Relaxed structures: P4/mmm TiAl(110) on F-43m TiPtGe(110)

3 cells of TiAl(110) on 2 of TiPtGe(110), with [001] along [1-10]; the film is strained by +3.4% and −0.3% in the plane and −1.4% along its normal. The learned potential PET-MAD placed the film on the substrate, for up to three pairs of terminations. DFT then relaxed up to 6 Å on each side of the interface, with the rest of the substrate held and the rest of the film rigid, and the same atoms of each slab alone.

The interface (18 Al, 22 Ge, 22 Pt and 40 Ti atoms), relaxed in r2SCAN+rVV10:
102
Lattice="4.1981 0 0 0 11.874 0 0 0 46.08" pbc="T T F"
Ge 0.001 2.986 6.592
Ge 0.001 8.923 6.592
Ti 0.003 5.911 6.684
Ti 0.003 11.848 6.684
Pt 2.1 4.435 6.757
Pt 2.1 10.372 6.757
Pt 4.197 1.472 8.749
Ti 2.1 2.956 8.713
Pt 4.197 7.409 8.749
Ti 2.1 8.893 8.713
Ge 2.1 0.022 8.752
Ge 2.1 5.959 8.752
Ti 0.001 0.004 10.833
Ge 0 2.973 10.833
Pt 2.098 4.459 10.818
Ti 0.001 5.941 10.833
Ge 0 8.91 10.833
Pt 2.098 10.396 10.818
Ge 2.099 0 12.917
Pt 0 1.484 12.917
Ti 2.099 2.969 12.917
Ge 2.099 5.937 12.917
Pt 0 7.421 12.917
Ti 2.099 8.905 12.917
Ti 0 0 15.016
Ge 0 2.969 15.016
Pt 2.099 4.453 15.016
Ti 0 5.937 15.016
Ge 0 8.905 15.016
Pt 2.099 10.39 15.016
Ge 2.099 0 17.115
Pt 0 1.484 17.115
Ti 2.099 2.969 17.115
Ge 2.099 5.937 17.115
Pt 0 7.421 17.115
Ti 2.099 8.905 17.115
Ti 0 0 19.214
Ge 0 2.969 19.214
Pt 2.099 4.453 19.214
Ti 0 5.937 19.214
Ge 0 8.905 19.214
Pt 2.099 10.39 19.214
Ge 2.099 0 21.313
Pt 0 1.484 21.313
Ti 2.099 2.969 21.313
Ge 2.099 5.937 21.313
Pt 0 7.421 21.313
Ti 2.099 8.905 21.313
Ge 0 8.947 23.34
Pt 2.099 4.41 23.439
Ti 0 5.872 23.354
Pt 2.099 10.433 23.401
Ti 0 0.048 23.454
Ge 0 2.947 23.454
Pt 0.001 7.375 25.327
Ti 2.099 8.864 25.384
Ge 2.099 0.015 25.544
Ge 2.1 5.906 25.53
Pt 0 1.527 25.581
Ti 2.1 3.052 25.659
Ge 0 8.864 27.286
Pt 2.099 10.294 27.539
Ti 0.002 6.212 27.635
Ti 0 11.77 27.626
Ge 0.002 2.84 27.821
Pt 2.101 4.655 27.827
Al 2.102 6.828 29.663
Ti 0.003 9.186 29.718
Ti 0.003 4.774 29.848
Al 2.102 3.003 29.872
Al 2.102 11.17 29.863
Ti 0.003 1.244 30.019
Ti 0.004 7.021 31.635
Al 2.103 9.016 31.648
Al 2.103 1.101 31.837
Al 2.102 5.063 31.763
Ti 0.004 10.982 31.843
Ti 0.004 3.107 31.889
Ti 0.004 5.125 33.736
Al 2.103 7.053 33.665
Ti 0.004 8.982 33.712
Al 2.103 10.966 33.729
Ti 0.004 1.093 33.762
Al 2.103 3.113 33.771
Al 2.102 1.107 35.671
Ti 0.004 3.086 35.666
Al 2.102 5.065 35.671
Ti 0.004 7.044 35.666
Al 2.102 9.023 35.671
Ti 0.004 11.002 35.666
Ti 0.001 1.107 37.603
Al 2.101 3.086 37.636
Ti 0.001 5.065 37.603
Al 2.101 7.045 37.636
Ti 0.001 9.023 37.603
Al 2.101 11.002 37.636
Al 2.098 1.107 39.548
Ti 4.197 3.083 39.533
Al 2.098 5.065 39.548
Ti 4.197 7.041 39.533
Al 2.098 9.023 39.548
Ti 4.197 10.999 39.533

The strained slab of P4/mmm TiAl(110) alone (18 Al and 18 Ti atoms), relaxed in r2SCAN+rVV10:
36
Lattice="4.1981 0 0 0 11.874 0 0 0 23.04" pbc="T T F"
Ti 0.007 1.113 6.685
Al 2.106 3.091 6.673
Ti 0.007 5.069 6.686
Al 2.106 7.048 6.674
Ti 0.007 9.026 6.686
Al 2.106 11.007 6.673
Al 2.106 1.112 8.553
Ti 0.007 3.091 8.616
Al 2.106 5.07 8.554
Ti 0.007 7.049 8.617
Al 2.106 9.028 8.554
Ti 0.007 11.007 8.616
Al 2.106 3.091 10.544
Al 2.106 7.049 10.544
Al 2.106 11.007 10.544
Ti 0.007 1.112 10.559
Ti 0.007 5.07 10.559
Ti 0.007 9.029 10.559
Al 2.106 1.113 12.485
Ti 0.009 3.091 12.481
Al 2.106 5.071 12.485
Ti 0.009 7.049 12.481
Al 2.106 9.028 12.485
Ti 0.009 11.007 12.481
Ti 0.005 1.112 14.417
Ti 0.005 5.07 14.417
Ti 0.005 9.028 14.417
Al 2.106 3.092 14.451
Al 2.106 7.05 14.451
Al 2.106 11.008 14.451
Ti 0.003 3.088 16.347
Ti 0.003 7.046 16.347
Ti 0.003 11.004 16.347
Al 2.102 1.113 16.362
Al 2.102 5.071 16.362
Al 2.102 9.028 16.362
